Relaxed surfaces of Ba3Mn2S6 (I4/mmm)

Miller indices refer to the conventional cell with roughly a = 4.7 Å, c = 25.4 Å. A slab's termination, or an adsorbate's site, needn't be the most stable one. Unless it was free, the lattice is the bulk crystal's, which may come from another functional.

A (001) slab (3 Ba, 2 Mn and 6 S atoms, net moment 8 μB), relaxed in RPBE:
11
Lattice="4.7647 0 0 0 4.7647 0 0 0 25.9451" pbc="T T F"
S 0 0 7.912
Ba 2.382 2.382 8.529
Mn 0 0 10.209
S 2.382 0 10.783
S 0 2.382 10.783
Ba 2.382 2.382 12.973
S 2.382 0 15.162
S 0 2.382 15.162
Mn 0 0 15.736
Ba 2.382 2.382 17.416
S 0 0 18.033

A (001) slab with OH added as an adsorbate (6 Ba, 1 H, 4 Mn, 1 O and 12 S atoms, net moment 15 μB), relaxed in RPBE with the first 12 atoms held:
24
Lattice="4.7647 4.7647 0 -4.7647 4.7647 0 0 0 25.9451" pbc="T T F"
S 0 0 6.662
S 0 4.765 6.662
Ba -2.382 2.382 7.279
Ba 2.382 2.382 7.279
Mn 0 0 8.959
Mn 0 4.765 8.959
S 0 2.382 9.533
S -2.382 4.765 9.533
S 2.382 4.765 9.533
S 0 7.147 9.533
Ba -2.382 2.382 11.723
Ba 2.382 2.382 11.723
S -2.099 4.765 13.647
S 0.05 2.213 14.011
S 2.224 4.765 13.971
S 0.05 7.316 14.011
Mn 0.044 4.765 14.488
Mn -4.201 4.765 14.557
Ba 2.563 2.724 16.496
Ba 2.563 6.806 16.496
S -4.095 4.765 16.748
S -0.198 4.765 16.656
O 2.587 4.765 18.096
H 3.328 4.765 18.725

A (001) slab with OH added as an adsorbate (6 Ba, 1 H, 4 Mn, 1 O and 12 S atoms, net moment 15.1 μB), relaxed in RPBE with the first 12 atoms held:
24
Lattice="4.7647 4.7647 0 -4.7647 4.7647 0 0 0 25.9451" pbc="T T F"
S 0 0 6.662
S 0 4.765 6.662
Ba -2.382 2.382 7.279
Ba 2.382 2.382 7.279
Mn 0 0 8.959
Mn 0 4.765 8.959
S 0 2.382 9.533
S -2.382 4.765 9.533
S 2.382 4.765 9.533
S 0 7.147 9.533
Ba -2.382 2.382 11.723
Ba 2.382 2.382 11.723
S 0.017 2.383 13.897
S 2.383 4.748 13.897
S -2.382 4.782 13.896
S -0.016 7.148 13.897
Mn 0.001 0.001 14.439
Mn 0.001 4.766 14.44
Ba 2.382 2.383 16.181
S 0.002 0.002 16.647
S 0.003 4.768 16.648
Ba -2.378 2.387 16.763
O -2.343 2.418 19.032
H -2.339 2.416 19.999

A (001) slab with OH added as an adsorbate (6 Ba, 1 H, 4 Mn, 1 O and 12 S atoms, net moment 15 μB), relaxed in RPBE with the first 12 atoms held:
24
Lattice="4.7647 4.7647 0 -4.7647 4.7647 0 0 0 25.9451" pbc="T T F"
S 0 0 6.662
S 0 4.765 6.662
Ba -2.382 2.382 7.279
Ba 2.382 2.382 7.279
Mn 0 0 8.959
Mn 0 4.765 8.959
S 0 2.382 9.533
S -2.382 4.765 9.533
S 2.382 4.765 9.533
S 0 7.147 9.533
Ba -2.382 2.382 11.723
Ba 2.382 2.382 11.723
S 0.06 7.63 13.71
S 1.918 4.719 13.923
S -0.232 2.127 14.061
S -2.104 4.997 14.065
Mn 4.113 4.821 14.612
Mn -0.089 5.575 14.661
Ba 1.743 2.566 16.593
Ba -2.281 2.815 16.579
S 4.366 4.66 16.767
S -0.174 5.597 16.842
O -0.271 2.732 18.185
H -0.22 3.507 18.768

A (001) slab (6 Ba, 4 Mn and 12 S atoms, net moment 16.1 μB), relaxed in RPBE with the first 12 atoms held:
22
Lattice="4.7647 4.7647 0 -4.7647 4.7647 0 0 0 25.9451" pbc="T T F"
S 0 0 6.662
S 0 4.765 6.662
Ba -2.382 2.382 7.279
Ba 2.382 2.382 7.279
Mn 0 0 8.959
Mn 0 4.765 8.959
S 0 2.382 9.533
S -2.382 4.765 9.533
S 2.382 4.765 9.533
S 0 7.147 9.533
Ba -2.382 2.382 11.723
Ba 2.382 2.382 11.723
S -0.001 2.38 13.913
S -2.38 4.765 13.914
S 2.383 4.763 13.913
S 0.002 7.146 13.913
Mn 0.002 4.762 14.488
Mn 0.002 9.526 14.487
Ba -2.381 2.381 16.166
Ba -2.382 7.145 16.166
S 0.003 4.759 16.784
S 0.003 9.526 16.783

A (001) slab with C added as an adsorbate (6 Ba, 1 C, 4 Mn and 12 S atoms, net moment 16 μB), relaxed in RPBE with the first 12 atoms held:
23
Lattice="4.7647 4.7647 0 -4.7647 4.7647 0 0 0 25.9451" pbc="T T F"
S 0 0 6.662
S 0 4.765 6.662
Ba -2.382 2.382 7.279
Ba 2.382 2.382 7.279
Mn 0 0 8.959
Mn 0 4.765 8.959
S 0 2.382 9.533
S -2.382 4.765 9.533
S 2.382 4.765 9.533
S 0 7.147 9.533
Ba -2.382 2.382 11.723
Ba 2.382 2.382 11.723
S -2.382 4.765 13.833
S 0 2.382 14.031
S 0 7.147 14.031
S 2.382 4.765 14.163
Mn -4.668 4.765 14.512
Mn -0.097 4.765 14.512
Ba 2.382 2.418 16.055
Ba 2.382 7.111 16.055
S -4.006 4.765 17.065
S -0.759 4.765 17.065
C -2.382 4.765 17.81

A (001) slab with C added as an adsorbate (6 Ba, 1 C, 4 Mn and 12 S atoms, net moment 16 μB), relaxed in RPBE with the first 12 atoms held:
23
Lattice="4.7647 4.7647 0 -4.7647 4.7647 0 0 0 25.9451" pbc="T T F"
S 0 0 6.662
S 0 4.765 6.662
Ba -2.382 2.382 7.279
Ba 2.382 2.382 7.279
Mn 0 0 8.959
Mn 0 4.765 8.959
S 0 2.382 9.533
S -2.382 4.765 9.533
S 2.382 4.765 9.533
S 0 7.147 9.533
Ba -2.382 2.382 11.723
Ba 2.382 2.382 11.723
S -0.003 2.352 13.938
S -2.413 4.762 13.938
S 2.415 4.767 13.956
S 0.002 7.18 13.956
Mn 0.001 0.001 14.188
Mn 0.005 4.77 14.53
Ba -2.368 2.397 16.067
Ba 2.33 2.33 16.164
S -0.01 4.755 16.842
S 4.592 4.592 16.897
C 0.709 0.709 17.941

A (001) slab (3 Ba, 2 Mn and 6 S atoms, net moment 8 μB), relaxed in r2SCAN:
11
Lattice="4.7103 0 0 0 4.7103 0 0 0 25.8162" pbc="T T F"
S 0 0 7.917
Ba 2.355 2.355 8.494
Mn 0 0 10.215
S 2.355 0 10.754
S 0 2.355 10.754
Ba 2.355 2.355 12.908
S 2.355 0 15.062
S 0 2.355 15.062
Mn 0 0 15.601
Ba 2.355 2.355 17.322
S 0 0 17.9

A (110) slab (12 Ba, 8 Mn and 24 S atoms, net moment 32 μB), relaxed in r2SCAN:
44
Lattice="6.6614 0 0 -3.3307 12.6779 0 0 0 29.1228" pbc="T T F"
S 1.786 2.314 8.015
S 1.544 10.364 8.015
Ba 0 0 9.27
Mn 3.041 2.765 9.727
Ba -0.014 4.561 9.738
Ba 3.345 8.116 9.738
Mn 0.29 9.913 9.727
S 3.326 4.985 9.765
S 0.004 7.693 9.765
S 4.954 2.087 10.854
S -1.623 10.59 10.854
S 1.546 2.083 11.305
S 1.785 10.595 11.305
Ba 3.331 0 12.818
Mn -0.149 2.628 12.898
S -0.088 4.999 12.879
S 3.418 7.679 12.879
Mn 3.479 10.05 12.898
Ba 3.243 4.502 12.984
Ba 0.087 8.176 12.984
S 4.851 2.111 14.511
S -1.52 10.567 14.511
S 1.52 2.111 14.612
S 1.811 10.567 14.612
Ba -0.087 4.502 16.138
Ba 3.418 8.176 16.138
Mn 3.182 2.628 16.225
S 3.243 4.999 16.244
S 0.088 7.679 16.244
Mn 0.149 10.05 16.225
Ba 0 0 16.305
S 4.876 2.083 17.817
S -1.546 10.595 17.817
S 1.623 2.087 18.268
S 1.708 10.59 18.268
Mn -0.29 2.765 19.396
Ba 3.316 4.561 19.384
S -0.004 4.985 19.358
S 3.335 7.693 19.358
Ba 0.014 8.116 19.384
Mn 3.621 9.913 19.396
Ba 3.331 0 19.852
S 5.117 2.314 21.108
S -1.786 10.364 21.108

A (215) slab (18 Ba, 12 Mn and 36 S atoms, net moment 48.1 μB), relaxed in r2SCAN:
66
Lattice="10.5326 0 0 -5.2663 13.7282 0 0 0 29.2992" pbc="T T F"
S 2.669 0.57 8.36
Mn -0.589 13.24 8.498
S 0.05 11.175 9.007
S 6.273 0.831 9.44
Ba 4.083 3.235 9.774
Ba 3.029 11.987 9.843
S 2.011 5.659 9.917
Mn 1.07 0.371 10.038
S 9.458 1.195 10.236
Ba 0.185 8.31 10.257
S 5.132 6.021 10.804
S -4.342 11.991 10.82
S 3.121 9.055 10.977
Mn 3.16 6.798 11.533
S 2.124 1.67 11.642
Mn 7.39 1.203 11.666
Ba -0.001 4.04 11.712
S -1.994 6.54 11.759
Ba -1.101 12.77 11.785
Ba 6.239 8.914 12.005
S 5.251 2.068 12.449
S 2.089 12.754 12.667
S -1.058 9.847 12.785
S 1.064 6.797 12.976
S 8.481 2.439 13.419
Ba 6.34 4.863 13.511
Ba 5.251 13.646 13.508
Mn -1.056 7.618 13.594
Mn 3.193 2.074 13.79
S 4.143 7.17 13.805
Ba 2.089 9.755 13.989
S 1.055 2.944 14.518
S 5.275 10.628 14.61
S -2.115 13.606 14.69
S 7.371 7.561 14.781
Ba 6.337 0.75 15.31
S 4.283 3.335 15.494
Mn 5.233 8.431 15.509
Mn -1.05 2.887 15.705
Ba 2.086 5.642 15.789
Ba -2.091 10.587 15.791
S -0.055 8.066 15.88
S 7.362 3.708 16.323
S 9.484 0.658 16.514
S 1.071 11.479 16.632
S 3.175 8.437 16.85
Ba 2.187 1.591 17.295
S -0.112 3.965 17.54
Ba 4.261 11.463 17.514
Ba -2.106 6.465 17.587
Mn 1.036 9.302 17.634
S 6.302 8.835 17.657
Mn 5.266 3.707 17.766
S 5.305 1.45 18.322
S 3.294 4.484 18.495
S -3.03 12.242 18.479
Ba 8.241 2.195 19.043
S -1.031 9.31 19.064
Mn -3.176 10.134 19.262
S 6.415 4.846 19.383
Ba 4.343 7.27 19.525
Ba 0.131 12.246 19.456
S 2.153 9.675 19.859
S 3.11 13.058 20.292
Mn 3.749 10.994 20.802
S 5.757 9.935 20.939

A (101) slab (9 Ba, 6 Mn and 18 S atoms, net moment 24.2 μB), relaxed in r2SCAN:
33
Lattice="4.7103 0 0 -2.3552 12.8948 0 0 0 28.9063" pbc="T T F"
S 0 2.677 7.686
Mn 2.355 3.187 8.15
S 2.355 5.347 8.695
Ba 2.355 8.372 9.299
S 0 10.618 9.267
Ba 0 0.002 9.661
S 2.355 2.047 10.228
Ba 0 4.411 10.685
S 0 7.57 11.285
Mn 0 9.945 11.559
S 2.355 10.459 11.699
S 0 1.621 12.471
Mn 2.355 2.156 12.653
S 2.355 4.447 13.081
Ba 2.355 7.641 13.661
S 0 9.929 14.004
Ba 2.355 12.035 14.453
S 2.355 1.245 14.902
Ba 0 3.533 15.245
S 0 6.727 15.826
Mn 0 9.018 16.254
S 2.355 9.553 16.435
S 0 0.715 17.207
Mn 2.355 1.229 17.347
S 2.355 3.604 17.621
Ba 2.355 6.763 18.221
S 0 9.127 18.678
Ba 2.355 11.172 19.246
S 2.355 0.556 19.64
Ba 0 2.802 19.607
S 0 5.827 20.211
Mn 0 7.987 20.756
S 2.355 8.497 21.22

A (213) slab (15 Ba, 10 Mn and 30 S atoms, net moment 40 μB), relaxed in r2SCAN:
55
Lattice="10.5326 0 0 -1.0533 13.0657 0 0 0 25.8849" pbc="T T F"
Ba 9.465 8.505 8.318
S 7.225 10.779 8.339
S 9.879 1.638 8.533
Ba 6.773 0.62 8.805
Mn 1.944 10.542 8.827
S 9.743 5.39 8.883
S 2.074 8.313 8.99
S -0.131 11.389 9.008
S 4.307 2.809 9.499
Mn 9.426 3.382 9.637
S 3.389 11.848 9.958
Ba 2.26 5.333 10.053
Ba 5.24 9.136 10.126
Mn 8.346 11.217 10.341
S 7.382 3.197 10.389
Ba 2.055 0.913 10.581
S 5.249 6.129 10.891
S 8.436 8.899 11.136
S 0.174 3.3 11.428
Mn 5.217 3.818 11.357
S 6.337 12.069 11.372
Ba 8.377 5.874 11.986
Ba 0.981 9.693 12.046
S 9.479 12.236 12.291
Mn 4.156 11.79 12.374
S 3.161 3.531 12.65
S 1.114 6.602 12.831
Ba 8.426 1.528 12.942
S 4.153 9.52 13.054
S 2.105 12.592 13.235
Mn 1.11 4.332 13.511
S 6.32 3.887 13.594
Ba 4.286 6.429 13.839
Ba 7.422 10.249 13.899
S 9.462 4.054 14.513
Mn 0.05 12.304 14.528
S 5.092 12.822 14.457
S 7.363 7.223 14.749
S 0.018 9.993 14.994
Ba 4.265 2.144 15.304
Mn 7.452 4.905 15.544
S 8.417 12.925 15.496
Ba 0.026 6.986 15.759
Ba 3.007 10.79 15.832
S 1.877 4.274 15.927
Mn 6.373 12.741 16.248
S 2.013 0.247 16.386
S 5.397 4.733 16.877
S 3.192 7.809 16.895
S 6.056 10.733 17.002
Ba 10.079 2.437 17.08
Mn 3.323 5.58 17.058
S 6.973 1.419 17.352
S 8.574 5.343 17.545
Ba 6.334 7.618 17.567

A (215) slab (18 Ba, 12 Mn and 36 S atoms, net moment 48 μB), relaxed in r2SCAN:
66
Lattice="10.5326 0 0 -5.2663 13.7282 0 0 0 27.4237" pbc="T T F"
S 5.574 6.239 8.093
S 5.672 2.61 8.399
Ba 2.542 1.681 8.747
S -1.216 12.515 8.732
S 0.046 3.937 9.032
Ba 1.088 10.35 9.011
Mn 5.201 4.49 9.194
Ba -2.016 6.38 9.306
S 1.984 13.299 9.285
Mn 4.051 12.452 9.365
S 3.156 4.468 9.868
S 4.194 10.284 9.859
S 0.895 7.496 9.978
S 0.232 0.145 10.326
Ba 8.365 2.273 10.536
Mn 0.967 5.239 10.704
Mn -0.086 13.225 10.66
Ba -3.184 11.219 10.801
S 6.417 4.721 10.989
Ba 4.164 7.375 11.078
S 3.174 0.511 11.549
S -3.15 8.224 11.718
S 0.031 11.105 11.806
S -1.119 5.116 11.974
S 6.319 0.758 12.439
Mn 1.069 0.463 12.736
Ba 3.102 11.965 12.686
Ba 4.228 3.226 12.763
Mn 7.408 6.122 12.847
S 2.118 5.579 12.865
Ba -0.001 8.14 13.018
S 9.454 1.259 13.421
S -4.247 11.977 13.648
S 3.194 9.024 13.776
S 5.292 6.014 14.003
Ba -1.052 12.861 14.406
Mn 7.337 1.151 14.577
S 2.095 1.694 14.559
Ba -0.015 4.047 14.661
Mn 3.144 6.809 14.688
Ba 6.377 9.036 14.738
S -2.106 6.515 14.984
S 5.332 2.157 15.45
S -1.084 9.896 15.617
S 2.097 12.777 15.706
S 1.039 6.762 15.875
Ba -5.218 13.626 16.345
S 8.329 2.552 16.435
Ba 2.131 9.782 16.623
Mn 3.246 2.034 16.72
Mn -0.968 7.776 16.764
Ba 6.381 5 16.888
S 3.981 7.128 17.097
S -1.948 13.505 17.445
S 1.057 2.805 17.556
S 5.285 10.717 17.565
Ba 6.229 0.892 18.118
S 7.495 7.702 18.139
Mn 5.429 8.549 18.059
Mn -0.988 2.783 18.23
S 4.167 3.336 18.392
Ba -2.141 10.651 18.413
Ba 1.671 5.591 18.677
S 0.163 8.486 18.692
S -1.459 4.663 19.025
S 9.171 1.034 19.331

A (217) slab (18 Ba, 12 Mn and 36 S atoms, net moment 48 μB), relaxed in r2SCAN:
66
Lattice="10.5326 0 0 1.0533 14.6659 0 0 0 27.6635" pbc="T T F"
S 8.958 2.439 8.22
Mn 0.434 1.381 8.453
S 8.337 7.661 9.134
Ba 6.525 10.172 9.153
S 2.185 14.083 9.181
S 1.988 2.832 9.257
Ba 10.396 5.244 9.28
S 9.434 11.014 9.705
Mn 7.359 2.518 9.901
S 0.897 8.176 9.929
Ba 4.048 0.415 9.975
S 5.231 3.377 9.972
Mn 9.49 8.997 10.597
Ba 2.012 11.219 10.713
S 4.302 8.787 10.771
S 7.204 0.57 10.974
Ba 6.301 6.304 11.146
S 5.333 12.228 11.213
S 8.438 3.977 11.341
Mn 3.175 3.541 11.417
Ba 10.489 1.408 11.769
S 7.391 9.191 11.963
S 1.043 4.521 12.078
Mn 5.262 10.13 12.451
Ba 8.403 12.294 12.547
S 3.132 1.513 12.696
S 10.458 9.695 12.728
Ba 2.141 7.409 12.765
S 4.266 4.979 13.065
S 1.018 13.262 13.09
Mn 9.528 4.692 13.39
Ba 6.299 2.518 13.46
S 3.159 10.277 13.606
S 7.373 5.608 14.058
Ba 4.234 13.367 14.203
Mn 1.005 11.193 14.274
S 9.515 2.622 14.573
S 6.266 10.905 14.599
S 10.607 6.19 14.935
Ba 8.391 8.476 14.898
S 7.4 14.372 14.967
Ba 2.13 3.591 15.117
Mn 5.271 5.755 15.212
S 9.489 11.364 15.585
S 3.142 6.694 15.7
Ba 10.576 14.477 15.894
Mn 7.358 12.343 16.246
S 2.095 11.908 16.322
S 5.2 3.656 16.45
Ba 4.232 9.581 16.518
S 2.275 0.648 16.689
S 6.23 7.098 16.892
Ba 8.521 4.666 16.951
Mn 1.043 6.887 17.067
Ba 5.432 0.804 17.689
S 9.636 7.709 17.735
S 5.301 12.508 17.691
Mn 3.173 13.367 17.763
S 1.098 4.87 17.959
Ba 10.67 10.64 18.384
S 8.544 13.053 18.406
S 8.347 1.801 18.482
Ba 4.007 5.713 18.511
S 2.195 8.224 18.529
Mn 10.099 14.503 19.211
S 1.575 13.446 19.444

A (118) slab (15 Ba, 10 Mn and 30 S atoms, net moment 40.2 μB), relaxed in r2SCAN:
55
Lattice="6.6614 0 0 3.3307 18.3909 0 0 0 27.648" pbc="T T F"
S 6.661 5.399 8.111
Ba 3.331 5.846 8.482
S 1.583 8.468 8.811
S 5.078 8.468 8.811
Ba 6.661 11.148 9.238
S 4.845 13.806 9.258
S 8.478 13.806 9.258
Mn 6.661 15.096 9.334
Mn 6.661 7.074 9.527
S 3.331 3.039 10.222
Ba 3.331 16.498 10.429
S 6.661 16.913 10.632
Ba 6.661 3.413 10.683
Mn 3.331 12.944 11.049
S 1.656 6.122 11.146
S 5.005 6.122 11.146
Ba 3.331 8.801 11.498
Mn 3.331 4.585 11.916
S 5.028 11.473 11.878
S 8.295 11.473 11.878
S 6.661 0.494 12.391
Ba 6.661 14.174 12.683
Ba 3.331 0.873 12.842
S 3.331 14.595 12.801
S 1.695 3.664 13.41
S 4.966 3.664 13.41
Mn 6.661 10.558 13.462
Ba 6.661 6.327 13.824
Mn 6.661 2.096 14.186
S 1.695 8.989 14.238
S 4.966 8.989 14.238
Ba 3.331 11.78 14.806
S 6.661 16.449 14.847
Ba 3.331 16.87 14.965
S 6.661 12.16 15.257
Mn 3.331 8.069 15.732
S 1.633 1.18 15.77
S 5.028 1.18 15.77
Ba 3.331 3.853 16.15
S 1.656 6.532 16.502
S 5.005 6.532 16.502
Mn 6.661 18.1 16.599
Ba 6.661 9.24 16.965
S 3.331 14.132 17.016
Ba 6.661 14.546 17.219
S 3.331 9.614 17.426
Mn 6.661 5.579 18.121
Mn 3.331 15.948 18.314
Ba 6.661 1.505 18.41
S 5.147 17.239 18.39
S 8.176 17.239 18.39
S 1.583 4.185 18.837
S 5.078 4.185 18.837
Ba 3.331 6.808 19.166
S 6.661 7.254 19.537
